Relaxed structures: C2/m TaSb2(20-1) on P63/mmc Ti(10-10)

2 cells of TaSb2(20-1) on 4 of Ti(10-10), with [112] along [2-42-3]; the film is strained by +2.4% and −0.1% in the plane and −0.3% along its normal. The learned potential PET-MAD placed the film on the substrate, for up to three pairs of terminations. DFT then relaxed up to 6 Å on each side of the interface, with the rest of the substrate held and the rest of the film rigid, and the same atoms of each slab alone.

The interface (24 Sb, 12 Ta and 40 Ti atoms), relaxed in r2SCAN+rVV10:
76
Lattice="5.86 4.6375 0 -5.86 4.6375 0 0 0 40.32" pbc="T T F"
Ti -2.942 3.482 7.383
Ti -0.012 3.482 7.383
Ti 2.918 3.482 7.383
Ti -0.012 8.119 7.383
Ti 1.455 1.16 8.184
Ti -1.475 5.798 8.184
Ti 1.455 5.798 8.184
Ti 4.385 5.798 8.184
Ti -1.471 3.482 9.771
Ti 1.459 3.482 9.771
Ti 4.389 3.482 9.771
Ti 1.459 8.119 9.771
Ti -0.004 1.164 10.588
Ti -2.934 5.801 10.588
Ti -0.004 5.801 10.588
Ti 2.926 5.801 10.588
Ti -2.93 3.478 12.277
Ti 0 3.478 12.277
Ti 2.93 3.478 12.277
Ti 0 8.116 12.277
Ti -1.465 1.159 13.123
Ti 1.465 1.159 13.123
Ti -1.465 5.797 13.123
Ti 1.465 5.797 13.123
Ti 1.508 3.495 14.718
Ti 1.384 8.109 14.674
Ti -1.446 3.466 14.786
Ti 4.335 3.523 14.917
Ti 0.092 1.236 15.674
Ti -2.937 5.683 15.734
Ti -0.001 5.683 15.673
Ti 2.884 6.011 15.742
Ti 0.233 8.082 17.031
Ti 2.555 3.523 17.095
Ti -0.363 3.418 17.556
Ti -3.024 3.612 17.855
Ti 4.406 5.444 17.998
Ti 1.405 5.781 18.129
Ti -1.551 6.356 18.206
Ti 1.313 1.243 18.306
Sb 0.156 8.481 19.803
Sb 2.582 3.038 19.93
Sb -0.405 4.769 20.05
Sb 3.093 6.592 20.179
Ta -0.043 2.107 20.818
Ta -3.135 4.73 20.887
Ta -1.279 6.828 21.932
Ta 1.608 4.625 22.038
Sb 4.4 4.999 22.55
Sb 1.418 7.43 22.565
Sb 1.881 1.841 22.977
Sb -1.088 4.078 22.986
Sb 1.527 4.422 24.953
Sb -1.403 6.741 24.953
Sb -0.987 1.11 25.266
Sb -3.917 3.429 25.266
Ta 1.743 1.609 25.898
Ta -1.187 3.927 25.898
Ta 3.495 3.93 27.041
Ta 0.565 6.249 27.041
Sb -2.56 2.106 27.668
Sb -5.49 4.425 27.668
Sb 0.781 3.438 27.99
Sb -2.149 5.757 27.99
Sb 3.381 3.756 29.935
Sb 0.451 6.075 29.935
Sb -2.061 2.798 30.357
Sb -4.991 5.116 30.357
Ta 0.674 3.283 30.902
Ta -2.256 5.602 30.902
Ta 2.392 5.556 31.954
Ta -0.538 7.875 31.954
Sb -0.726 1.418 32.802
Sb -3.656 3.737 32.802
Sb 2.682 2.84 33.036
Sb -0.248 5.158 33.036

The strained slab of C2/m TaSb2(20-1) alone (24 Sb and 12 Ta atoms), relaxed in r2SCAN+rVV10:
36
Lattice="5.86 4.6375 0 -5.86 4.6375 0 0 0 26.88" pbc="T T F"
Sb 2.529 2.659 6.863
Sb -0.401 4.977 6.862
Sb 3.021 6.434 7.068
Sb 0.091 8.752 7.068
Ta -0.095 2.289 7.935
Ta -3.025 4.608 7.935
Ta 1.567 4.5 8.965
Ta -1.362 6.817 8.965
Sb 4.331 5.014 9.454
Sb 1.402 7.333 9.454
Sb 1.823 1.756 9.967
Sb -1.107 4.074 9.967
Sb 1.497 4.394 11.926
Sb -1.433 6.713 11.926
Sb -1.017 1.082 12.239
Sb -3.947 3.401 12.239
Ta 1.713 1.58 12.871
Ta -1.217 3.899 12.871
Ta 3.465 3.902 14.014
Ta 0.535 6.221 14.014
Sb -2.591 2.078 14.641
Sb -5.521 4.397 14.641
Sb 0.75 3.41 14.962
Sb -2.18 5.729 14.962
Sb 3.35 3.728 16.907
Sb 0.42 6.047 16.907
Sb -2.091 2.769 17.33
Sb -5.021 5.088 17.33
Ta 0.644 3.255 17.875
Ta -2.286 5.574 17.875
Ta 2.361 5.528 18.927
Ta -0.569 7.846 18.927
Sb -0.757 1.39 19.775
Sb -3.687 3.709 19.775
Sb 2.651 2.812 20.008
Sb -0.279 5.13 20.008
